Relaxed structures from a DFT study of Cl on O's site in amorphous In-Ga oxide (In:Ga = 1:1)

They can include metastable forms and reference structures, such as a clean host or a free molecule. Learned potentials proposed many of the starting structures, and made any amorphous part.

A periodic cell (ClGa36In36O107, charge +1), relaxed in r2SCAN:
180
Lattice="13.1634 0 0 0 13.1634 0 0 0 13.1634" pbc="T T T"
In 8.703 6.765 0.094
O 11.776 10.697 0.317
O 11.778 3.136 0.385
In 0.687 10.127 0.425
Ga 8.536 12.202 0.453
Ga 2.094 0.443 0.572
O 7.607 5.09 0.641
O 2.596 9.232 0.689
O 6.686 12.591 0.707
O 10.352 8.136 0.823
O 10.352 5.522 0.851
O 10.154 0.087 1.026
O 3.854 0.752 1.145
O 6.097 2.71 1.138
O 1.449 12.024 1.081
O 1.155 1.896 1.251
O 9.312 2.803 1.351
Ga 5.423 5.443 1.497
Ga 5.891 8.578 1.649
In 4.848 12.027 1.649
Ga 4.374 2.436 1.693
O 3.883 4.255 1.702
In 2.696 7.357 1.656
O 7.57 7.731 1.847
O 9.053 11.12 1.849
Ga 10.806 3.822 1.914
O 4.76 7.157 1.9
Ga 11.113 6.763 2.114
In 11.208 11.588 2.2
In 9.044 9.217 2.426
Ga 9.7 1.123 2.492
O 5.596 10.192 2.501
In 7.59 3.381 2.62
O 1.762 5.726 2.566
O 0.298 10.172 2.582
O 7.925 1.267 2.836
O 11.778 5.106 2.889
O 12.746 12.763 2.913
O 6.491 5.213 3.001
Ga 1.214 11.832 2.985
In 0.105 1.612 3.056
O 11.157 2.259 3.085
Ga 2.632 4.122 3.116
O 3.167 11.535 3.091
O 12.623 7.469 3.187
O 9.729 7.369 3.318
Ga 7.964 6.344 3.39
O 3.837 2.324 3.458
Ga 0.225 5.688 3.539
O 9.069 4.764 3.639
O 2.426 8.357 3.574
O 0.94 3.511 3.711
O 10.64 10.113 3.766
O 5.503 12.673 3.765
Ga 0.616 8.913 3.888
O 10.175 12.983 3.881
O 7.675 9.555 4.08
Ga 3.206 9.988 4.096
O 1.687 0.285 4.224
Ga 6.282 10.857 4.19
In 3.721 0.353 4.481
In 7.161 0.708 4.647
O 6.551 2.822 4.571
O 3.536 4.579 4.662
In 10.918 8.314 4.891
O 1.566 10.412 4.935
Ga 4.814 3.271 5.004
In 10.805 1.442 5.143
O 7.538 7.056 5.106
O 4.745 10.002 5.139
O 12.808 1.568 5.232
In 9.561 11.409 5.159
O 7.533 11.865 5.221
Ga 9.85 4.918 5.351
O 0.771 5.643 5.389
O 12.859 8.621 5.605
O 8.894 1.8 5.658
Ga 8.005 8.759 5.692
In 0.319 3.5 5.797
O 10.888 6.419 5.809
O 11.14 3.634 5.894
Ga 1.031 0.443 6.011
O 4.352 1.75 5.961
In 3.033 5.927 6.049
O 4.835 6.99 6.058
O 9.628 9.44 6.248
O 8.324 4.911 6.423
Ga 6.676 5.997 6.39
O 5.544 4.429 6.532
Ga 5.005 8.73 6.474
O 13.005 12.339 6.548
In 7.347 3.118 6.72
In 0.405 10.351 6.684
O 6.939 0.98 6.783
O 2.804 12.753 6.772
O 10.124 12.804 6.835
O 1.512 2.114 6.895
In 12.68 6.54 6.886
O 6.756 9.121 6.967
Cl 1.885 7.767 7.327
Ga 8.85 0.873 7.434
In 3.332 1.426 7.722
O 13.052 4.436 7.763
In 11.12 3.44 8.033
O 2.885 5.097 7.998
O 5.547 11.58 8.007
O 4.224 9.273 8.051
In 3.379 11.223 8.147
Ga 6.27 0.064 8.207
O 9.187 2.595 8.159
O 6.549 6.417 8.216
O 12.008 10.311 8.199
In 11.784 12.564 8.229
Ga 6.663 10.189 8.5
O 1.497 10.39 8.47
O 11.755 1.557 8.656
In 5.047 5.009 8.651
O 12.239 7.438 8.675
O 6.731 3.474 8.82
O 5.052 1.2 8.916
In 10.159 9.77 8.937
O 7.906 0.353 9.014
O 9.416 7.816 8.986
O 8.299 10.619 9.108
In 1.262 3.649 9.158
O 10.351 4.972 9.209
Ga 2.333 6.482 9.365
O 2.499 2.05 9.519
Ga 10.79 6.721 9.546
O 0.234 12.957 9.671
O 4.122 6.732 9.826
In 7.637 7.196 9.843
Ga 4.463 8.52 9.759
In 0.169 9.316 9.765
In 8.617 3.729 9.873
O 6.292 8.906 9.869
O 10.525 11.916 9.862
O 3.294 12.265 9.987
Ga 5.739 2.468 10.091
Ga 12.524 1.306 10.337
O 4.529 3.854 10.337
O 1.271 7.656 10.385
O 1.842 5.128 10.501
In 8.511 12.295 10.519
Ga 1.576 12.242 10.685
O 0.039 2.926 10.798
O 11.397 9.444 10.847
O 6.328 11.641 10.829
O 7.786 5.395 10.888
O 3.604 9.609 10.863
Ga 3.12 1.808 11.221
Ga 4.687 12.314 11.25
O 9.997 3.286 11.375
O 10.852 6.768 11.431
O 0.62 10.83 11.412
O 4.875 1.073 11.518
O 6.983 2.839 11.481
In 11.639 11.577 11.621
O 11.688 0.537 11.778
O 8.086 8.028 11.773
In 7.062 9.836 11.764
O 1.953 0.496 11.888
In 3.495 4.975 11.872
Ga 0.923 6.788 12.043
In 11.201 4.788 12.135
O 8.494 0.536 12.198
Ga 6.841 4.544 12.244
O 8.778 10.994 12.181
Ga 11.342 8.392 12.399
O 2.729 3.103 12.459
O 0.009 5.266 12.568
Ga 3.849 9.723 12.636
In 10.24 1.725 12.746
O 5.286 5.354 12.778
O 4.084 11.569 12.839
In 6.628 1.267 12.91
In 0.639 3.257 12.858
O 2.542 6.54 12.877
O 13.118 8.17 12.888
O 5.585 9.127 13.064

A periodic cell (ClGa36In36O107, charge +1), relaxed in HSE06:
180
Lattice="13.1634 0 0 0 13.1634 0 0 0 13.1634" pbc="T T T"
In 8.676 6.815 0.119
O 11.815 10.761 0.338
O 11.743 3.151 0.374
In 0.689 10.12 0.443
Ga 8.508 12.216 0.459
Ga 2.089 0.458 0.565
O 7.534 5.168 0.595
O 2.588 9.206 0.652
O 6.677 12.644 0.734
O 10.31 5.545 0.849
O 10.362 8.143 0.807
O 10.121 0.114 1.024
O 1.486 12.019 1.062
O 3.84 0.769 1.161
O 1.108 1.887 1.22
O 6.116 2.698 1.179
O 9.291 2.826 1.372
Ga 5.471 5.436 1.466
In 2.723 7.35 1.648
Ga 5.895 8.593 1.642
Ga 4.399 2.431 1.739
O 3.909 4.244 1.741
In 4.84 12.048 1.651
O 7.581 7.764 1.846
O 9.068 11.127 1.83
Ga 10.791 3.837 1.912
O 4.787 7.149 1.867
Ga 11.108 6.78 2.104
In 11.198 11.621 2.198
In 9.042 9.243 2.443
Ga 9.701 1.139 2.495
O 5.595 10.214 2.476
O 1.776 5.744 2.594
O 0.336 10.186 2.6
In 7.588 3.371 2.675
O 11.804 5.126 2.832
O 7.946 1.289 2.896
Ga 1.229 11.851 2.95
O 12.763 12.782 2.864
In 0.105 1.618 3.049
O 6.528 5.215 2.988
O 11.161 2.276 3.074
Ga 2.64 4.145 3.131
O 3.167 11.536 3.1
O 12.621 7.486 3.189
O 9.732 7.389 3.307
Ga 7.983 6.349 3.402
O 3.862 2.304 3.494
Ga 0.222 5.72 3.537
O 2.438 8.37 3.54
O 0.966 3.484 3.707
O 9.087 4.772 3.655
O 10.64 10.133 3.75
O 5.492 12.678 3.785
Ga 0.637 8.923 3.903
O 10.204 13 3.884
O 7.635 9.531 4.055
Ga 3.206 9.99 4.099
O 1.688 0.259 4.232
Ga 6.277 10.859 4.171
In 3.715 0.351 4.499
O 6.549 2.817 4.611
In 7.154 0.697 4.67
O 3.523 4.554 4.699
In 10.924 8.327 4.88
Ga 4.806 3.248 5.034
O 1.596 10.354 4.99
In 10.8 1.488 5.117
O 7.56 7.046 5.118
O 4.758 9.992 5.118
O 12.798 1.562 5.222
In 9.586 11.427 5.162
O 7.559 11.856 5.171
Ga 9.849 4.928 5.37
O 0.745 5.617 5.382
O 12.848 8.629 5.601
O 8.905 1.775 5.684
Ga 7.997 8.767 5.67
In 0.348 3.478 5.787
O 10.889 6.428 5.794
O 11.135 3.638 5.899
Ga 1.016 0.422 6.005
O 4.349 1.728 5.985
In 3.079 5.92 6.075
O 4.852 7.002 6.053
O 9.621 9.444 6.185
O 8.317 4.891 6.425
Ga 6.685 5.991 6.396
O 5.543 4.434 6.547
Ga 5.016 8.742 6.466
O 13.012 12.316 6.575
In 7.348 3.105 6.734
In 0.403 10.33 6.704
O 6.948 0.968 6.794
O 2.808 12.733 6.794
O 1.519 2.076 6.863
In 12.674 6.511 6.867
O 10.114 12.762 6.861
O 6.765 9.136 6.959
Cl 1.879 7.739 7.307
Ga 8.86 0.855 7.443
In 3.318 1.401 7.73
O 13.063 4.383 7.753
In 11.124 3.41 8.023
O 2.901 5.106 8.002
O 4.214 9.275 8.033
O 5.558 11.575 8.021
Ga 6.27 0.063 8.219
O 9.19 2.578 8.169
O 6.558 6.416 8.216
O 12.007 10.291 8.231
In 3.378 11.213 8.154
In 11.774 12.538 8.238
Ga 6.689 10.196 8.494
O 1.503 10.364 8.473
O 11.737 1.528 8.656
In 5.057 5.023 8.657
O 12.261 7.381 8.659
O 6.736 3.464 8.817
O 5.051 1.199 8.918
O 7.915 0.319 9.01
O 9.442 7.823 9.004
In 10.18 9.774 9.035
O 8.314 10.601 9.142
In 1.254 3.655 9.178
O 10.348 4.951 9.171
Ga 2.335 6.494 9.359
O 2.498 2.065 9.507
Ga 10.803 6.691 9.517
Ga 4.472 8.532 9.739
O 0.206 12.933 9.7
O 4.118 6.752 9.801
In 7.654 7.209 9.825
O 6.299 8.905 9.847
In 0.189 9.323 9.782
In 8.62 3.736 9.855
O 10.532 11.902 9.903
O 3.289 12.255 9.987
Ga 5.726 2.48 10.083
Ga 12.502 1.295 10.334
O 4.526 3.869 10.321
O 1.265 7.656 10.39
O 1.839 5.139 10.486
In 8.508 12.295 10.535
Ga 1.577 12.238 10.688
O 0.037 2.903 10.787
O 7.757 5.396 10.827
O 6.321 11.643 10.833
O 11.421 9.444 10.872
O 3.631 9.611 10.86
Ga 3.107 1.804 11.212
Ga 4.684 12.319 11.251
O 9.964 3.312 11.388
O 10.863 6.752 11.401
O 0.629 10.827 11.418
O 4.86 1.078 11.518
O 6.953 2.855 11.483
In 11.678 11.599 11.638
In 7.048 9.833 11.745
O 11.657 0.555 11.779
O 8.077 8.027 11.759
O 1.959 0.487 11.882
In 3.461 4.957 11.867
Ga 0.914 6.782 12.046
O 8.475 0.551 12.195
Ga 6.817 4.581 12.192
In 11.166 4.802 12.159
O 8.726 11.005 12.194
O 2.683 3.103 12.43
Ga 11.348 8.347 12.379
O 13.149 5.253 12.531
Ga 3.856 9.731 12.632
In 10.211 1.741 12.743
In 0.602 3.251 12.841
O 5.242 5.313 12.757
O 4.104 11.57 12.844
In 6.617 1.296 12.907
O 2.513 6.502 12.895
O 13.113 8.164 12.892
O 5.59 9.133 13.057

A periodic cell (ClGa36In36O107, charge -1), relaxed in r2SCAN:
180
Lattice="13.1634 0 0 0 13.1634 0 0 0 13.1634" pbc="T T T"
In 8.707 6.68 0.015
O 11.827 3.147 0.347
O 11.76 10.766 0.338
In 0.654 10.197 0.434
Ga 8.537 12.161 0.426
Ga 2.144 0.493 0.527
O 7.754 4.973 0.731
O 10.403 5.528 0.741
O 2.551 9.299 0.667
O 6.694 12.555 0.735
O 10.278 8.158 0.781
O 10.191 0.062 1.009
O 3.902 0.751 1.106
O 6.099 2.691 1.135
O 1.479 12.083 1.06
O 1.215 1.934 1.234
O 9.36 2.769 1.288
Ga 5.294 5.425 1.636
In 2.633 7.436 1.65
In 4.837 12.009 1.649
Ga 5.86 8.548 1.652
Ga 4.398 2.393 1.766
Ga 10.831 3.839 1.825
O 3.831 4.191 1.815
O 7.527 7.691 1.846
O 9.05 11.122 1.856
Ga 11.096 6.798 2.009
O 4.683 7.162 1.956
In 11.203 11.599 2.232
Ga 9.73 1.137 2.447
In 9 9.205 2.378
O 1.673 5.796 2.549
O 5.617 10.177 2.493
In 7.619 3.398 2.561
O 0.279 10.252 2.606
O 7.957 1.28 2.807
O 11.75 5.153 2.802
O 12.75 12.807 2.865
In 0.107 1.632 3.01
O 6.462 5.206 3.033
Ga 1.234 11.898 2.959
O 11.161 2.296 3.057
Ga 2.521 4.22 3.119
O 3.173 11.528 3.086
O 9.72 7.368 3.245
O 12.55 7.552 3.174
Ga 7.96 6.341 3.34
O 3.958 2.144 3.514
Ga 0.129 5.785 3.535
O 2.379 8.415 3.532
O 9.059 4.759 3.608
O 0.937 3.465 3.673
O 10.606 10.123 3.789
O 5.518 12.633 3.779
Ga 0.597 8.983 3.907
O 10.19 13.002 3.87
O 7.687 9.536 4.077
Ga 3.197 9.997 4.112
O 1.698 0.245 4.224
Ga 6.296 10.845 4.179
O 6.581 2.792 4.547
In 3.736 0.26 4.6
In 7.179 0.7 4.613
O 3.488 4.487 4.656
In 10.921 8.276 4.811
Ga 4.81 3.171 4.945
O 1.584 10.412 4.982
In 10.789 1.501 5.114
O 7.645 7.014 5.091
O 4.758 10.003 5.113
O 12.787 1.561 5.19
In 9.579 11.436 5.168
O 7.559 11.858 5.2
Ga 9.825 4.91 5.329
O 0.493 5.563 5.322
O 12.812 8.681 5.583
O 8.886 1.784 5.665
Ga 8.007 8.727 5.678
In 0.318 3.494 5.775
O 10.801 6.435 5.796
O 11.117 3.64 5.909
O 4.981 7.022 5.922
Ga 1.004 0.429 5.991
O 4.402 1.71 6.02
In 3.471 5.68 6.265
O 9.639 9.398 6.28
O 5.549 4.435 6.424
O 8.331 4.855 6.425
Ga 6.72 5.972 6.359
Ga 5.018 8.741 6.459
O 12.977 12.345 6.576
In 7.31 3.093 6.7
In 0.361 10.352 6.692
O 6.943 0.952 6.775
O 1.513 2.077 6.79
O 2.816 12.733 6.8
In 12.602 6.487 6.903
O 6.776 9.123 6.943
O 10.088 12.788 6.86
Cl 1.859 7.456 7.119
Ga 8.825 0.867 7.462
In 3.288 1.496 7.743
O 13.074 4.465 7.782
O 3.187 4.544 7.95
O 4.208 9.21 8.012
O 5.537 11.536 7.982
In 11.139 3.454 8.05
Ga 6.232 0.025 8.176
O 9.19 2.587 8.174
O 6.536 6.331 8.157
O 11.89 10.397 8.204
In 3.357 11.142 8.176
In 11.74 12.615 8.268
O 1.461 10.238 8.441
O 11.925 7.587 8.523
In 10.044 9.515 8.525
Ga 6.663 10.162 8.509
O 11.789 1.595 8.65
In 5.102 4.919 8.839
O 5.027 1.155 8.911
O 6.725 3.437 8.857
O 7.842 0.365 9.043
O 8.361 10.642 8.969
O 9.164 7.717 9.063
In 1.419 3.882 9.173
O 10.377 4.949 9.276
O 2.394 2.074 9.521
Ga 10.64 6.743 9.556
Ga 2.31 7.128 9.629
O 0.286 13.018 9.628
Ga 4.401 8.248 9.758
O 6.237 8.923 9.833
In 0 9.513 9.798
In 8.631 3.689 9.912
In 7.327 7.056 9.979
O 3.28 12.22 9.986
O 10.543 12.205 9.973
Ga 5.823 2.322 10.124
Ga 12.635 1.409 10.302
O 2.04 5.445 10.372
O 5.052 6.454 10.386
O 4.503 3.584 10.479
O 0.816 7.763 10.52
In 8.511 12.227 10.483
O 0.062 3.088 10.742
Ga 1.595 12.387 10.726
O 3.708 9.56 10.836
O 6.326 11.63 10.8
O 11.323 9.556 10.904
O 7.898 5.318 11.06
Ga 3.236 2.06 11.173
Ga 4.683 12.317 11.225
O 10.078 3.208 11.326
O 10.845 6.803 11.423
O 0.612 10.96 11.44
O 4.931 1.049 11.521
O 7.059 2.781 11.51
In 6.972 9.798 11.743
In 11.626 11.689 11.659
O 11.922 0.647 11.84
In 3.65 5.202 11.775
O 7.937 7.968 11.822
O 2.061 0.653 11.858
In 11.249 4.768 12.015
O 8.525 0.479 12.21
Ga 0.832 6.871 12.168
O 8.706 10.929 12.175
O 2.725 3.333 12.407
Ga 6.888 4.436 12.39
Ga 11.305 8.449 12.387
O 0.018 5.289 12.543
Ga 3.819 9.734 12.602
In 10.307 1.681 12.713
In 0.685 3.289 12.832
O 4.087 11.576 12.823
In 6.643 1.215 12.934
O 2.53 6.653 12.859
O 5.334 5.23 12.962
O 13.021 8.19 13.096
O 5.528 9.114 13.094

A periodic cell (ClGa36In36O107, charge -1), relaxed in HSE06:
180
Lattice="13.1634 0 0 0 13.1634 0 0 0 13.1634" pbc="T T T"
In 8.674 6.733 0.063
O 11.798 3.163 0.328
In 0.65 10.195 0.444
O 11.793 10.828 0.36
Ga 8.517 12.175 0.426
Ga 2.135 0.506 0.519
O 2.537 9.278 0.631
O 7.72 5.016 0.683
O 10.37 5.557 0.748
O 10.278 8.169 0.772
O 6.693 12.607 0.766
O 10.163 0.091 1.004
O 1.508 12.079 1.044
O 3.881 0.765 1.128
O 1.163 1.926 1.192
O 6.111 2.675 1.174
O 9.346 2.796 1.3
Ga 5.309 5.415 1.616
In 2.65 7.436 1.645
Ga 5.865 8.562 1.653
In 4.837 12.03 1.653
Ga 4.415 2.386 1.806
Ga 10.824 3.859 1.813
O 9.071 11.128 1.835
O 3.85 4.183 1.859
O 4.7 7.158 1.929
O 7.539 7.718 1.857
Ga 11.093 6.822 2.008
In 11.197 11.639 2.229
Ga 9.729 1.159 2.44
In 9.008 9.233 2.402
O 5.627 10.198 2.476
In 7.619 3.408 2.58
O 1.691 5.817 2.591
O 0.308 10.268 2.617
O 11.772 5.173 2.754
O 12.769 12.826 2.828
O 7.982 1.321 2.862
Ga 1.25 11.911 2.93
In 0.108 1.64 2.993
O 11.171 2.318 3.036
O 6.487 5.214 3.009
Ga 2.533 4.245 3.149
O 3.181 11.528 3.085
O 9.729 7.397 3.248
O 12.55 7.571 3.172
Ga 7.968 6.357 3.355
O 3.985 2.124 3.546
Ga 0.12 5.818 3.529
O 2.389 8.435 3.502
O 9.063 4.78 3.618
O 0.977 3.427 3.673
O 10.599 10.151 3.795
O 5.51 12.637 3.801
Ga 0.617 9.003 3.916
O 10.22 13.03 3.865
O 7.668 9.522 4.07
Ga 3.204 10.003 4.113
O 1.701 0.215 4.239
Ga 6.297 10.85 4.167
In 3.732 0.257 4.616
In 7.171 0.702 4.628
O 6.58 2.79 4.587
O 3.474 4.462 4.707
In 10.93 8.298 4.817
Ga 4.805 3.15 4.983
O 1.618 10.378 5.022
In 10.784 1.57 5.07
O 7.663 7.012 5.108
O 4.773 9.989 5.094
O 7.587 11.862 5.149
O 12.776 1.559 5.181
In 9.603 11.472 5.168
Ga 9.818 4.933 5.343
O 0.441 5.521 5.304
O 12.807 8.719 5.562
O 8.903 1.745 5.691
Ga 8.007 8.737 5.672
In 0.357 3.465 5.763
O 10.805 6.451 5.785
O 11.101 3.651 5.91
O 5.007 7.028 5.929
Ga 0.983 0.409 5.983
O 4.39 1.686 6.046
In 3.524 5.68 6.29
O 9.637 9.402 6.268
O 5.554 4.437 6.435
O 8.323 4.84 6.424
Ga 6.73 5.967 6.372
Ga 5.031 8.749 6.456
O 12.978 12.324 6.598
In 7.314 3.08 6.713
In 0.373 10.339 6.706
O 6.95 0.943 6.783
O 1.523 2.038 6.773
O 2.821 12.698 6.825
In 12.595 6.421 6.901
O 6.784 9.135 6.942
O 10.065 12.721 6.9
Cl 1.848 7.416 7.063
Ga 8.835 0.843 7.465
In 3.278 1.435 7.756
O 13.088 4.408 7.767
In 11.138 3.423 8.037
O 3.205 4.594 7.983
O 4.212 9.21 8.002
O 5.54 11.533 7.989
Ga 6.238 0.019 8.185
O 9.183 2.57 8.175
O 6.545 6.324 8.167
O 11.889 10.365 8.22
In 3.356 11.12 8.192
In 11.73 12.587 8.278
O 11.962 7.515 8.508
In 10.03 9.525 8.498
O 1.456 10.223 8.451
Ga 6.66 10.163 8.514
O 11.759 1.567 8.649
O 5.032 1.14 8.922
O 6.717 3.425 8.852
In 5.117 4.923 8.866
O 7.854 0.332 9.038
O 8.358 10.62 8.991
O 9.195 7.725 9.056
In 1.432 3.882 9.176
O 10.362 4.934 9.218
O 2.413 2.085 9.508
Ga 10.654 6.718 9.526
Ga 2.296 7.124 9.62
O 0.274 13.011 9.638
Ga 4.395 8.237 9.755
O 6.24 8.909 9.823
In 0.007 9.518 9.82
In 8.632 3.693 9.887
In 7.353 7.073 9.957
O 3.276 12.203 9.992
O 10.547 12.176 9.991
Ga 5.813 2.324 10.123
Ga 12.614 1.398 10.294
O 2.012 5.447 10.375
O 5.03 6.45 10.388
O 4.5 3.583 10.484
O 0.816 7.772 10.533
In 8.515 12.215 10.489
O 0.075 3.06 10.719
Ga 1.593 12.39 10.725
O 3.738 9.554 10.842
O 6.318 11.62 10.797
O 11.35 9.558 10.933
O 7.856 5.31 10.982
Ga 3.234 2.065 11.172
Ga 4.684 12.319 11.227
O 10.05 3.242 11.334
O 10.85 6.789 11.393
O 0.613 10.968 11.443
O 4.926 1.048 11.527
O 7.041 2.789 11.51
In 6.959 9.788 11.728
In 11.644 11.693 11.668
O 11.881 0.657 11.826
In 3.625 5.202 11.766
O 7.931 7.961 11.813
O 2.073 0.648 11.85
In 11.208 4.789 12.048
O 8.51 0.488 12.204
Ga 0.82 6.864 12.17
O 8.658 10.938 12.183
Ga 6.874 4.471 12.338
O 2.693 3.34 12.384
Ga 11.306 8.411 12.368
O 13.154 5.282 12.517
Ga 3.828 9.742 12.604
In 10.281 1.698 12.7
In 0.657 3.29 12.798
O 4.114 11.576 12.832
In 6.638 1.24 12.93
O 2.503 6.618 12.882
O 5.3 5.185 12.95
O 13.01 8.182 13.102
O 5.537 9.12 13.097
